Relaxed surfaces of TlMg3Zn8Te12 (P1)

Miller indices refer to the conventional cell with roughly a = 11.6 Å, b = 11.6 Å, c = 14.4 Å, alpha = 120.1°, beta = 120.3°, gamma = 69.7°. A slab's termination, or an adsorbate's site, needn't be the most stable one. Unless it was free, the lattice is the bulk crystal's, which may come from another functional.

A (1-10) slab (12 Mg, 48 Te, 4 Tl and 32 Zn atoms), relaxed in r2SCAN with the first 32 atoms held:
96
Lattice="14.5604 0 0 -2.793 15.1501 0 0 0 25.8756" pbc="T T F"
Te 0.561 1.599 11.563
Zn 3.201 1.953 11.74
Te 7.218 5.272 11.731
Te -0.752 8.988 11.712
Zn 9.852 5.705 11.784
Zn 1.861 9.484 11.76
Te 5.849 12.917 11.812
Zn 7.244 0.017 11.947
Te 11.195 3.393 11.926
Zn 13.815 3.849 11.884
Zn 5.876 7.583 11.926
Zn 12.451 11.278 11.852
Zn 8.489 13.343 11.885
Te 3.22 7.158 11.997
Te 9.814 10.986 11.959
Te 1.813 14.743 11.957
Te 9.371 14.857 13.879
Te 3.831 3.332 13.972
Mg 6.575 3.829 14.045
Te 10.423 7.116 13.973
Mg 13.157 7.588 14.048
Zn 9.167 9.446 14.016
Te 2.518 10.825 13.964
Mg 5.236 11.313 13.998
Tl 1.722 0.318 14.103
Te 7.978 1.399 14.085
Zn 10.616 1.851 14.061
Te -0.069 5.128 14.112
Zn 2.527 5.625 14.104
Te 6.577 8.877 14.109
Te -1.367 12.428 14.071
Zn 1.202 13.111 14.061
Tl 6.278 8.096 6.69
Te 3.133 7.151 7.085
Te 0.662 1.184 7.159
Te 11.138 3.204 7.187
Te 7.246 5.056 7.231
Te -0.795 8.874 7.25
Te 9.636 10.775 7.232
Te 1.739 14.573 7.196
Te 5.796 12.56 7.356
Zn 3.099 1.419 7.927
Mg 13.736 3.338 7.935
Zn 9.685 5.198 7.937
Zn 1.673 9.089 7.955
Mg 12.239 11.019 7.96
Zn 8.265 12.788 8.033
Mg 4.337 14.781 7.979
Zn -0.014 0.072 9.456
Zn 6.694 3.948 9.469
Tl 2.702 5.788 9.478
Zn 13.135 7.663 9.487
Mg 10.564 1.938 9.572
Te 4.069 3.228 9.569
Te 10.542 7.055 9.609
Te 2.594 10.86 9.647
Mg 1.194 13.293 9.597
Te 9.15 14.636 9.642
Te -0.169 5.316 9.734
Mg 9.079 9.495 9.653
Zn 5.27 11.362 9.655
Te 7.831 1.515 9.824
Te 6.379 8.992 9.781
Te -1.542 12.879 9.802
Tl 8.547 13.377 16.15
Te 11.246 3.291 16.244
Te 3.264 7.049 16.239
Te 9.888 10.783 16.235
Te 1.876 14.652 16.213
Zn 7.273 0.122 16.318
Te 7.171 5.282 16.338
Te 5.696 12.855 16.295
Zn -0.72 3.899 16.45
Mg 9.902 5.748 16.379
Zn 5.872 7.605 16.363
Te -0.814 8.994 16.373
Mg 1.912 9.499 16.377
Zn -2.034 11.349 16.359
Mg 3.319 2.011 16.498
Te 0.59 1.656 16.773
Zn 10.372 1.52 17.912
Zn 8.953 9.051 17.942
Zn 4.982 10.98 17.95
Zn 1.014 12.871 17.892
Zn 6.407 3.456 17.991
Zn 2.414 5.302 17.981
Zn 12.953 7.209 18.04
Zn 11.571 14.757 18.015
Te 7.86 1.365 18.568
Te 6.441 8.935 18.579
Te -1.505 12.692 18.556
Te -0.106 5.212 18.67
Te 10.462 7.105 18.75
Te 2.512 10.908 18.705
Te 9.036 14.628 18.704
Te 3.975 3.395 18.828

A (100) slab (12 Mg, 48 Te, 4 Tl and 32 Zn atoms), relaxed in r2SCAN with the first 53 atoms held:
96
Lattice="11.6795 0 0 -4.3696 12.5925 0 0 0 34.0263" pbc="T T F"
Zn 3.505 7.16 11.435
Mg -0.676 5.839 11.813
Te 5.116 2.302 12.028
Mg 6.837 4.464 12.284
Te 1.028 0.969 12.49
Zn 2.662 3.067 12.737
Te 4.16 12.302 12.759
Zn 10.226 1.758 13.038
Te 0.036 10.86 13.09
Zn 6.022 0.323 13.536
Te 7.707 9.306 13.538
Zn -2.404 11.466 13.872
Te 3.422 7.848 14.037
Te -0.821 6.665 14.487
Tl 5.103 10.168 14.531
Mg 0.88 8.82 14.784
Te 6.737 5.276 14.963
Te 2.6 3.896 15.268
Zn 8.398 7.332 15.254
Te 10.01 2.664 15.467
Zn 4.275 5.932 15.668
Zn 0.058 4.633 15.926
Te 6.169 0.986 16.097
Zn 7.622 3.192 16.371
Te -2.293 11.934 16.413
Mg 3.567 1.666 16.809
Te 5.187 11.1 17.217
Tl 0.469 1.765 17.453
Te 0.978 9.472 17.485
Zn 2.621 11.569 17.712
Te 8.383 8.128 17.779
Zn -1.537 10.101 18.09
Te 4.301 6.775 18.181
Zn 5.905 8.894 18.498
Te 0.22 5.245 18.583
Zn 1.814 7.37 18.871
Te 7.67 3.801 18.966
Mg 9.312 6.003 19.348
Te 3.408 2.497 19.544
Mg 5.151 4.66 19.818
Te 10.944 1.122 20.205
Te 2.442 12.422 20.249
Zn 0.921 3.213 20.307
Zn 8.465 1.872 20.606
Te -1.673 10.994 20.627
Zn 4.317 0.463 20.961
Te 5.975 9.523 21.119
Te 1.74 8.105 21.415
Zn 7.562 11.631 21.452
Mg 3.381 10.31 21.83
Te 9.174 6.773 22.045
Mg -0.784 8.935 22.301
Te 5.086 5.44 22.508
Tl 4.071 10.513 7.213
Te 8.714 5.079 7.323
Te 4.465 3.75 7.676
Te 1.294 6.944 7.759
Te 0.426 2.474 8.023
Zn -1.254 6.674 8.363
Te 7.927 0.926 8.494
Zn 6.391 5.214 8.481
Zn 2.106 4.378 8.696
Zn 9.669 3.019 8.763
Te -0.702 11.931 8.762
Mg 5.237 1.554 9.26
Te 6.705 10.719 9.341
Te 2.266 8.805 9.644
Mg 1.238 0.354 9.659
Zn 4.739 12.08 10.241
Te -1.713 8.08 10.468
Zn -0.027 10.152 10.485
Te 5.968 6.615 10.681
Zn 7.443 8.772 10.92
Te 1.935 5.064 11.26
Te 9.368 3.648 11.389
Zn 6.706 7.485 22.637
Te 0.982 4.03 22.825
Zn 2.536 6.123 23.008
Te 8.417 2.828 23.113
Te 4.298 1.301 23.497
Zn -1.436 4.777 23.505
Mg 9.558 0.491 23.855
Te -3.853 12.553 24.025
Zn 5.964 3.313 24.068
Zn 0.791 11.733 24.448
Te 3.329 11.115 24.587
Zn -3.442 10.234 24.874
Te -0.836 9.748 25.052
Zn 4.067 8.719 25.236
Te 6.639 8.266 25.293
Zn 0.029 7.351 25.637
Tl 2.516 3.122 25.741
Te 2.527 6.764 25.669
Mg 7.508 5.674 26.033
Te -1.452 5.337 26.124
Te 5.747 3.77 26.591

A (010) slab (12 Mg, 48 Te, 4 Tl and 32 Zn atoms), relaxed in r2SCAN with the first 55 atoms held:
96
Lattice="11.6961 0 0 4.3465 12.5693 0 0 0 34.3587" pbc="T T F"
Zn 7.374 0.439 11.675
Te 1.512 3.886 11.758
Zn 3.172 1.849 12.114
Te 9.205 5.353 12.318
Te 4.941 6.717 12.548
Zn 10.772 3.211 12.654
Mg 6.609 4.545 12.896
Te 12.313 8.097 13.16
Mg 2.385 5.966 13.418
Te 8.267 9.479 13.634
Te 3.956 10.643 13.689
Zn 9.879 7.366 13.908
Zn 5.701 8.686 14.133
Te 11.691 12.147 14.23
Zn 13.301 10.05 14.63
Te 3.403 1.293 14.665
Zn 9.21 11.659 15.033
Te 11.059 2.357 15.151
Te 6.479 3.964 15.655
Tl 6.056 11.527 15.723
Tl 8.373 1.769 15.88
Te 2.375 5.24 16.125
Zn 4.017 3.165 16.395
Te 9.924 6.542 16.425
Zn 11.561 4.444 16.706
Te 5.738 7.968 16.764
Zn 7.44 5.949 17.137
Te 13.391 9.45 17.221
Zn 3.275 7.323 17.547
Te 9.146 10.891 17.619
Mg 10.812 8.686 18.003
Te 4.796 12.284 18.44
Mg 6.541 10.108 18.512
Te 8.096 0.957 18.668
Te 3.914 2.322 18.912
Zn 14.099 11.418 18.896
Zn 5.551 0.271 19.235
Te 11.513 3.741 19.304
Te 7.439 5.174 19.665
Zn 1.447 1.695 19.791
Zn 9.051 3.09 20.03
Te 3.227 6.633 20.123
Mg 4.87 4.426 20.491
Te 10.627 7.973 20.699
Mg 12.366 5.829 20.963
Te 6.574 9.296 21.172
Zn 8.156 7.167 21.285
Te 14.044 10.574 21.389
Zn 4.076 8.585 21.697
Te 9.911 12.033 21.78
Zn 11.571 9.995 22.136
Te 1.561 0.93 22.339
Te 8.993 2.294 22.569
Zn 7.474 11.358 22.676
Mg 10.661 0.122 22.918
Te 4.847 1.557 7.058
Te 12.298 2.937 7.402
Te 8.023 4.252 8.063
Mg 2.444 1.28 8.395
Te 3.953 5.524 8.481
Zn 10.11 12.426 8.542
Mg 10.034 2.638 8.848
Zn 5.61 3.528 8.839
Te 11.474 6.795 8.779
Zn 13.138 4.785 9.123
Te 7.435 8.141 9.161
Te 3.454 9.617 9.502
Zn 9.03 6.093 9.665
Zn 4.986 7.458 9.931
Te 10.902 10.89 10.31
Mg 12.729 8.607 10.375
Te 6.603 12.359 10.712
Mg 8.214 10.06 10.901
Zn 4.078 11.504 11.148
Te 9.869 1.135 11.163
Te 5.665 2.442 11.334
Te 4.682 3.622 23.148
Mg 6.48 1.513 23.502
Te 12.262 5.006 23.616
Te 8.17 6.362 23.826
Zn 5.663 5.853 23.934
Zn 2.224 2.949 24
Zn 9.672 4.22 24.305
Te 4.075 7.856 24.292
Zn 13.271 7.273 24.354
Te 11.592 9.224 24.705
Te 7.489 10.53 25.164
Zn 12.361 11.555 25.624
Te 14.921 11.971 25.627
Zn 3.868 0.262 25.992
Te 6.406 0.889 26.211
Zn 11.409 1.785 26.361
Tl 9.113 8.025 26.423
Te 2.282 2.253 26.52
Te 9.725 3.614 26.795
Tl 4.989 9.649 26.895
